Relaxed surfaces of Ni2InO4 (Fd-3m)

Miller indices refer to the conventional cell with roughly a = 8.5 Å. A slab's termination, or an adsorbate's site, needn't be the most stable one. Unless it was free, the lattice is the bulk crystal's, which may come from another functional.

A (311) slab with H added as an adsorbate (HIn16Ni32O64, net moment 49 μB), relaxed in r2SCAN with the first 57 atoms held:
113
Lattice="10.399 0 0 3.4663 11.4965 0 0 0 24.5802" pbc="T T F"
Ni 4.499 6.507 6.31
O 5.569 1.815 6.388
O 7.967 9.791 6.408
O 5.421 4.892 6.474
O 6.161 7.323 6.533
O 11.31 7.57 6.586
O 9.633 1.783 6.744
In 7.602 2.262 6.842
O 10.464 4.54 6.821
In 9.406 8.275 6.854
O 12.25 10.557 6.98
Ni 11.159 2.866 7.241
Ni 6.913 5.749 7.228
Ni 11.927 5.775 7.184
Ni 12.814 8.694 7.23
Ni 10.32 0.077 7.31
In 4.424 3.263 7.349
Ni 8.972 11.41 7.259
In 6.24 9.235 7.417
O 1.466 1.128 7.573
O 2.415 3.831 7.568
O 3.211 6.861 7.578
O 4.248 9.856 7.663
O 7.725 4.131 7.775
O 8.496 6.608 7.796
O 9.864 9.859 8.141
O 7.11 0.776 8.199
Ni 9.5 4.926 8.402
Ni 11.414 10.702 8.651
O 4.526 0.221 8.981
O 10.539 3.331 9.078
O 11.299 5.768 9.079
O 6.23 5.91 9.104
O 12.295 9.07 9.111
O 9.561 0.041 9.163
In 2.576 0.814 9.329
O 5.254 3.182 9.29
O 7.061 8.867 9.31
In 4.268 6.5 9.385
Ni 1.703 4.184 9.749
Ni 6.849 4.204 9.724
Ni 7.805 7.068 9.723
Ni 6.036 1.296 9.802
Ni 3.61 9.892 9.766
Ni 8.73 9.926 9.807
In 9.397 1.902 10.028
O 8.497 5.192 10.089
In 11.325 7.554 10.149
O 10.435 10.979 10.28
O 7.499 2.542 10.383
O 2.505 2.59 10.408
O 3.245 5.061 10.431
O 9.387 8.091 10.425
O 4.411 8.204 10.486
O 5.216 10.84 10.506
Ni 4.273 3.404 11.035
Ni 6.126 9.137 11.046
O 5.178 1.72 11.564
O 5.982 4.34 11.587
O 7.152 7.484 11.643
O 11.41 4.46 11.653
O 7.897 9.96 11.681
O 13.277 9.999 11.695
O 10.375 1.566 11.783
In 9.475 5.005 11.936
O 12.341 7.353 11.945
In 11.359 10.61 12.082
Ni 1.672 2.619 12.262
Ni 6.795 2.655 12.308
Ni 4.351 11.244 12.262
Ni 2.596 5.48 12.358
Ni 3.539 8.344 12.355
Ni 8.682 8.361 12.362
O 3.359 3.666 12.747
In 6.119 6.049 12.682
In 4.356 0.246 12.758
O 5.117 9.356 12.777
O 7.78 1.006 12.906
O 8.511 3.474 12.957
O 4.169 6.653 12.994
O 9.475 6.768 13.041
O 2.391 0.822 13.06
O 10.234 9.202 13.076
Ni 9.395 1.841 13.41
Ni 11.307 7.573 13.686
O 10.236 0.27 13.851
O 10.945 2.679 13.918
O 1.92 5.894 14.292
O 6.18 2.73 14.402
O 2.671 8.413 14.355
O 5.445 0.037 14.514
O 7.142 5.637 14.491
O 7.901 8.642 14.497
In 4.172 3.301 14.655
In 5.936 9.248 14.729
Ni 7.027 1.013 14.776
Ni 1.439 1.124 14.8
Ni 7.975 3.835 14.842
Ni 8.777 6.72 14.901
Ni 3.484 6.78 14.874
Ni 9.585 9.733 14.88
O 8.587 2.001 15.088
In 11.381 4.242 15.218
In 13.183 10.319 15.243
O 10.276 7.913 15.442
O 11.184 10.839 15.39
O 9.472 4.944 15.514
O 4.236 5.203 15.559
O 2.442 2.735 15.652
O 4.948 7.639 15.659
O 4.83 10.73 15.678
Ni 5.889 6.039 15.781
H 10.756 7.755 16.259

A (311) slab with S added as an adsorbate (In16Ni32O64S, net moment 46 μB), relaxed in r2SCAN with the first 57 atoms held:
113
Lattice="10.399 0 0 3.4663 11.4965 0 0 0 24.5802" pbc="T T F"
Ni 4.499 6.507 6.31
O 5.569 1.815 6.388
O 7.967 9.791 6.408
O 5.421 4.892 6.474
O 6.161 7.323 6.533
O 11.31 7.57 6.586
O 9.633 1.783 6.744
In 7.602 2.262 6.842
O 10.464 4.54 6.821
In 9.406 8.275 6.854
O 12.25 10.557 6.98
Ni 11.159 2.866 7.241
Ni 6.913 5.749 7.228
Ni 11.927 5.775 7.184
Ni 12.814 8.694 7.23
Ni 10.32 0.077 7.31
In 4.424 3.263 7.349
Ni 8.972 11.41 7.259
In 6.24 9.235 7.417
O 1.466 1.128 7.573
O 2.415 3.831 7.568
O 3.211 6.861 7.578
O 4.248 9.856 7.663
O 7.725 4.131 7.775
O 8.496 6.608 7.796
O 9.864 9.859 8.141
O 7.11 0.776 8.199
Ni 9.5 4.926 8.402
Ni 11.414 10.702 8.651
O 4.526 0.221 8.981
O 10.539 3.331 9.078
O 11.299 5.768 9.079
O 6.23 5.91 9.104
O 12.295 9.07 9.111
O 9.561 0.041 9.163
In 2.576 0.814 9.329
O 5.254 3.182 9.29
O 7.061 8.867 9.31
In 4.268 6.5 9.385
Ni 1.703 4.184 9.749
Ni 6.849 4.204 9.724
Ni 7.805 7.068 9.723
Ni 6.036 1.296 9.802
Ni 3.61 9.892 9.766
Ni 8.73 9.926 9.807
In 9.397 1.902 10.028
O 8.497 5.192 10.089
In 11.325 7.554 10.149
O 10.435 10.979 10.28
O 7.499 2.542 10.383
O 2.505 2.59 10.408
O 3.245 5.061 10.431
O 9.387 8.091 10.425
O 4.411 8.204 10.486
O 5.216 10.84 10.506
Ni 4.273 3.404 11.035
Ni 6.126 9.137 11.046
O 5.184 1.694 11.559
O 5.981 4.338 11.589
O 7.149 7.485 11.644
O 11.399 4.445 11.657
O 7.9 9.954 11.671
O 13.309 9.999 11.699
O 10.354 1.57 11.809
In 9.461 4.982 11.949
O 12.293 7.359 11.995
In 11.413 10.644 12.046
Ni 1.667 2.614 12.275
Ni 6.779 2.642 12.303
Ni 2.591 5.467 12.347
Ni 3.555 8.34 12.347
Ni 8.703 8.36 12.323
Ni 4.367 11.248 12.287
In 6.121 6.046 12.708
In 4.356 0.233 12.751
O 3.334 3.665 12.769
O 5.161 9.355 12.778
O 7.783 1.005 12.908
O 4.157 6.633 12.925
O 8.476 3.495 13.032
O 9.518 6.789 12.971
O 10.29 9.197 12.991
O 2.409 0.83 13.095
Ni 9.376 1.852 13.443
Ni 11.317 7.618 13.662
O 10.216 0.281 13.899
O 10.937 2.673 13.946
O 6.113 2.615 14.269
O 1.91 5.955 14.269
O 2.704 8.409 14.3
O 7.198 5.691 14.461
O 8.02 8.687 14.484
O 8.941 11.388 14.495
In 4.17 3.272 14.667
In 5.992 9.202 14.726
Ni 6.999 0.967 14.756
Ni 1.435 1.121 14.819
Ni 3.53 6.769 14.816
Ni 9.662 9.664 14.826
Ni 7.91 3.868 14.869
Ni 8.855 6.761 14.853
O 8.506 2.032 15.098
In 11.42 4.272 15.202
O 10.356 7.969 15.218
In 13.204 10.269 15.238
O 11.176 10.76 15.331
O 9.525 5.006 15.362
O 4.243 5.201 15.474
O 5.107 7.496 15.516
O 2.434 2.74 15.665
O 4.847 10.675 15.66
Ni 5.94 5.824 15.974
S 6.966 4.127 16.82
